Relaxed surfaces of Cd2NbTaO7 (Imma)

Miller indices refer to the conventional cell with roughly a = 7.3 Å, b = 7.3 Å, c = 10.4 Å. A slab's termination, or an adsorbate's site, needn't be the most stable one. Unless it was free, the lattice is the bulk crystal's, which may come from another functional.

A (010) slab (12 Cd, 6 Nb, 42 O and 6 Ta atoms), relaxed in r2SCAN:
66
Lattice="7.3459 0 0 0 10.3906 0 0 0 26.7599" pbc="T T F"
O 1.547 1.071 7.357
O 5.799 1.071 7.357
Cd 3.673 0.727 7.778
Nb 0 0.191 7.933
O 1.306 8.973 8.176
O 6.04 8.973 8.176
O 3.673 7.863 9.234
O 0 7.043 9.593
Ta 1.76 7.92 9.644
Ta 5.586 7.92 9.644
O 0 0.698 9.716
O 3.673 4.367 9.72
Cd 1.877 2.739 9.85
Cd 5.468 2.739 9.85
O 3.673 1.412 9.867
O 0 3.697 9.993
O 2.164 6.461 11.021
O 5.181 6.461 11.021
O 1.536 9.153 10.993
O 5.81 9.153 10.993
Nb 3.673 5.28 11.308
Cd 0 5.274 11.457
Nb 0 0.093 11.631
Cd 3.673 0.113 11.681
O 1.412 1.244 12.006
O 5.934 1.244 12.006
O 2.282 3.907 11.977
O 5.064 3.907 11.977
O 3.673 1.84 13.38
Ta 1.878 2.751 13.38
Ta 5.467 2.751 13.38
O 0 3.197 13.38
O 3.673 5.938 13.38
O 0 6.465 13.38
Cd 1.954 7.551 13.38
Cd 5.392 7.551 13.38
O 3.673 9.055 13.38
O 0 9.584 13.38
O 1.412 1.244 14.753
O 5.934 1.244 14.753
O 2.282 3.907 14.783
O 5.064 3.907 14.783
Nb 0 0.093 15.129
Cd 3.673 0.113 15.079
Cd 0 5.274 15.303
Nb 3.673 5.28 15.452
O 2.164 6.461 15.739
O 5.181 6.461 15.739
O 1.536 9.153 15.767
O 5.81 9.153 15.767
O 0 3.697 16.766
O 3.673 1.412 16.893
Cd 1.877 2.739 16.91
Cd 5.468 2.739 16.91
O 0 0.698 17.044
O 3.673 4.367 17.04
Ta 1.76 7.92 17.116
Ta 5.586 7.92 17.116
O 0 7.043 17.167
O 3.673 7.863 17.526
O 1.306 8.973 18.584
O 6.04 8.973 18.584
Nb 0 0.191 18.827
Cd 3.673 0.727 18.982
O 1.547 1.071 19.402
O 5.799 1.071 19.402

A (011) slab (16 Cd, 8 Nb, 56 O and 8 Ta atoms), relaxed in r2SCAN with the first 38 atoms held:
88
Lattice="7.347 0 0 0.0022 12.7241 0 0 0 26.8994" pbc="T T F"
Nb 1.836 1.06 11.542
Ta 5.51 1.06 11.542
Cd 0 4.241 11.542
Ta 3.674 4.241 11.542
Ta 1.837 7.422 11.542
Nb 5.511 7.422 11.542
Ta 0.001 10.603 11.542
Cd 3.675 10.603 11.542
O 3.674 0.481 11.949
O 2.254 2.941 11.949
O 5.092 2.939 11.95
O 0.002 6.844 11.949
O 1.419 9.301 11.95
O 5.929 9.303 11.949
O 5.928 0.82 13.449
O 3.675 4.723 13.449
O 2.255 7.182 13.449
O 0.002 11.085 13.449
O 1.418 0.819 13.45
O 5.093 7.181 13.45
O 0.001 4.241 13.792
O 3.675 10.603 13.792
Cd 3.673 0 14.541
Nb 7.346 0 14.541
Cd 1.836 3.181 14.541
Cd 5.51 3.181 14.541
Nb 3.674 6.362 14.541
Cd 7.347 6.362 14.541
Cd 1.838 9.543 14.541
Cd 5.511 9.543 14.541
O 3.672 2.12 15.291
O 7.347 8.482 15.291
O 7.345 1.638 15.633
O 2.255 5.542 15.632
O 5.092 5.541 15.633
O 3.673 8 15.633
O 1.42 11.903 15.633
O 5.929 11.905 15.632
O 0.062 8.54 6.991
O 2.786 3.093 7.299
O 3.703 0.282 7.639
O 0.016 0.007 8.09
O 3.718 6.295 8.073
Nb 3.516 1.938 8.469
Cd 2.083 4.978 8.541
Cd 1.876 11.769 8.577
Cd 5.449 11.872 8.604
Cd 7.304 2.035 8.732
Cd 3.675 8.322 8.707
Nb 0.021 8.495 8.719
Cd 5.418 5.222 8.76
O 0.003 4.216 9.188
O 3.651 10.466 9.231
O 1.51 7.649 9.509
O 5.872 7.616 9.479
O 0.004 10.199 9.509
O 2.099 1.422 9.59
O 5.179 1.45 9.587
O 3.791 3.705 9.654
O 2.253 5.565 11.083
O 5.125 5.565 11.121
O 3.68 8.007 11.113
O 1.434 11.888 11.076
O 5.918 11.883 11.081
O 0.006 1.635 11.171
O 5.806 3.34 16.593
O 1.459 3.408 17.273
O 7.316 5.964 17.259
O 5.268 9.681 17.263
O 3.696 12.43 17.275
Cd 3.368 2.082 17.422
Cd 7.113 8.229 17.465
Ta 3.741 8.391 17.474
Ta 1.793 11.795 17.478
Ta 7.168 2.297 17.579
Ta 5.574 5.034 17.577
O 2.601 9.999 17.646
Nb 1.824 5.303 17.941
O 2.241 7.326 17.946
Nb 5.481 11.663 17.923
O 1.4 0.894 18.001
O 3.767 4.68 18.027
O 5.046 7.09 18.037
O 0.119 11.158 18.048
O 6.043 0.885 18.11
O 6.508 3.761 18.743
O 4.945 11.303 19.507
O 1.491 5.172 19.605

A (031) slab (20 Cd, 10 Nb, 70 O and 10 Ta atoms), relaxed in r2SCAN with the first 44 atoms held:
110
Lattice="7.3459 0 0 3.673 16.013 0 0 0 26.6835" pbc="T T F"
O 7.346 5.633 11.161
Ta 1.836 6.321 11.324
Ta 5.509 6.321 11.324
Nb 3.673 14.327 11.324
Cd 7.346 14.327 11.324
O 3.673 7.009 11.486
O 5.093 15.495 12.03
O 9.599 15.495 12.03
O 7.346 9.538 12.082
O 3.673 10.114 12.218
O 2.253 4.731 12.405
O 5.093 4.731 12.405
Nb 3.673 3.371 12.515
Cd 7.346 3.371 12.515
Cd 5.509 11.377 12.515
Cd 9.182 11.377 12.515
O 2.253 2.011 12.626
O 5.093 2.011 12.626
O 7.346 12.64 12.813
O 3.673 13.217 12.949
O 5.926 7.26 13.001
O 8.766 7.26 13.001
O 7.346 15.746 13.545
Ta 1.836 0.421 13.707
Ta 5.509 0.421 13.707
Cd 3.673 8.428 13.707
Nb 7.346 8.428 13.707
O 7.346 1.109 13.87
O 5.926 9.596 14.413
O 8.766 9.596 14.413
O 3.673 3.639 14.466
O 7.346 4.215 14.602
O 5.093 14.845 14.789
O 9.599 14.845 14.789
Cd 1.836 5.478 14.899
Cd 5.509 5.478 14.899
Nb 3.673 13.484 14.899
Cd 7.346 13.484 14.899
O 5.093 12.124 15.009
O 9.599 12.124 15.009
O 3.673 6.741 15.197
O 7.346 7.317 15.333
O 2.253 1.36 15.385
O 5.093 1.36 15.385
O 1.304 0.233 7.258
O 3.952 5.092 7.304
O 5.694 0.361 7.64
Cd 3.473 0.413 7.737
O 7.294 6.004 7.737
O 9.669 13.648 7.724
Nb 3.533 15.298 7.841
Cd 5.397 6.973 7.89
Cd 1.702 7.199 7.919
O 4.919 13.687 7.86
O 7.421 8.995 8.146
O 2.969 2.55 8.255
O 3.604 8.048 8.277
O 7.319 12.332 8.507
O 3.646 11.448 8.648
Nb 3.567 4.244 8.814
Ta 5.418 12.272 8.93
Ta 9.229 12.258 8.919
Cd 7.278 4.388 9.096
O 2.153 5.227 9.628
O 5.11 5.171 9.728
O 3.704 15.467 9.732
Nb 7.312 9.296 9.903
O 3.641 0.053 10.013
O 5.808 10.59 9.974
O 8.825 10.642 10
Cd 3.655 9.241 10.081
Cd 1.939 1.513 10.184
Cd 5.45 1.331 10.259
O 5.957 7.861 10.257
O 8.715 7.874 10.311
O 7.321 2.566 10.399
O 9.505 13.241 10.518
O 3.818 3.049 10.625
O 5.172 13.191 10.574
Cd 7.319 2.474 15.924
O 3.738 9.761 15.876
Ta 5.572 10.58 16.138
Ta 9.254 10.557 16.109
Nb 3.586 2.465 16.216
O 7.41 11.168 16.337
O 5.078 3.93 16.883
O 7.871 5.524 16.882
O 3.666 13.821 16.865
O 7.307 14.525 16.88
Cd 3.895 7.857 17.03
O 2.163 3.639 17.102
O 8.931 8.693 17.08
Cd 5.466 15.696 17.147
Nb 7.492 7.538 17.221
O 6.109 8.84 17.202
Cd 9.148 15.787 17.156
O 7.353 0.811 17.275
O 3.854 1.451 17.693
O 4.984 11.387 17.723
O 9.793 11.298 17.751
O 5.506 6.501 18.02
Ta 1.381 4.863 18.417
Nb 3.644 12.799 18.436
Ta 5.214 4.763 18.493
Cd 7.292 13.205 18.644
O 8.593 6.696 18.834
O 3.427 4.799 19.107
O 7.022 4.266 19.168
O 9.414 13.459 19.199
O 5.184 13.482 19.252

A (101) slab (16 Cd, 8 Nb, 56 O and 8 Ta atoms), relaxed in r2SCAN with the first 38 atoms held:
88
Lattice="7.347 0 0 -0.0013 12.7261 0 0 0 26.8965" pbc="T T F"
Nb 0 0 11.539
Cd 3.674 0 11.539
Ta 1.836 3.182 11.539
Nb 5.51 3.182 11.539
Cd -0.001 6.363 11.539
Nb 3.673 6.363 11.539
Nb 1.836 9.545 11.539
Ta 5.509 9.545 11.539
O 1.418 1.303 11.949
O 5.928 1.302 11.948
O 0.001 3.759 11.949
O 2.254 7.665 11.948
O 5.091 7.666 11.949
O 3.674 10.122 11.949
O 2.255 3.423 13.447
O 5.092 3.424 13.448
O 3.674 5.88 13.448
O 1.418 9.787 13.448
O 5.928 9.786 13.447
O 0 12.243 13.448
O 3.674 0 13.788
O 0 6.363 13.788
Cd 1.836 1.06 14.538
Cd 5.51 1.06 14.538
Cd -0.001 4.242 14.538
Ta 3.673 4.242 14.538
Cd 1.836 7.423 14.538
Cd 5.509 7.423 14.538
Ta -0.001 10.605 14.538
Cd 3.672 10.605 14.538
O 7.345 2.12 15.289
O 3.671 8.483 15.289
O 3.671 2.604 15.629
O 2.254 5.059 15.629
O 5.091 5.061 15.63
O 7.344 8.967 15.629
O 1.417 11.424 15.63
O 5.926 11.422 15.629
O 3.64 8.43 6.982
O 0.974 1.149 7.334
O 7.318 3.951 7.647
O 3.653 4.22 8.092
O 7.286 10.674 8.075
Ta 0.16 2.29 8.495
Cd 1.793 5.199 8.548
Cd 1.591 11.979 8.517
Cd 5.571 5.089 8.586
Cd 3.705 2.191 8.707
Ta 3.651 8.464 8.73
Cd 0.001 8.643 8.698
Cd 5.589 11.739 8.756
O 3.674 0.026 9.191
O 0.021 6.498 9.227
O 3.658 6.75 9.488
O 2.157 9.32 9.476
O 5.143 9.339 9.499
O 1.564 2.832 9.605
O 5.842 2.779 9.584
O 7.213 0.557 9.653
O 2.245 5.068 11.084
O 5.101 5.084 11.08
O 7.339 8.962 11.105
O 1.422 11.4 11.068
O 5.892 11.404 11.108
O 3.667 2.608 11.175
O 6.461 6.867 16.395
O 4.957 0.756 16.504
O 3.536 11.017 17.337
O 2.085 0.895 17.389
Cd 0.351 2.31 17.451
Nb 2.161 5.26 17.511
Cd 3.286 8.77 17.458
Nb 5.279 11.901 17.516
Nb 3.929 2.038 17.634
O 0.239 4.596 17.619
Ta 5.814 5.487 17.558
O 1.618 7.058 17.642
Nb 7.091 8.413 17.567
O 5.657 9.533 17.837
O 5.297 3.333 17.883
Ta 1.673 11.714 17.925
O 3.935 5.773 18.011
O 1.161 9.639 17.98
O 2.548 3.434 18.127
O 7.054 12.072 18.07
O 6.38 6.874 18.744
O 4.521 0.583 18.753
O 2.075 11.801 19.601
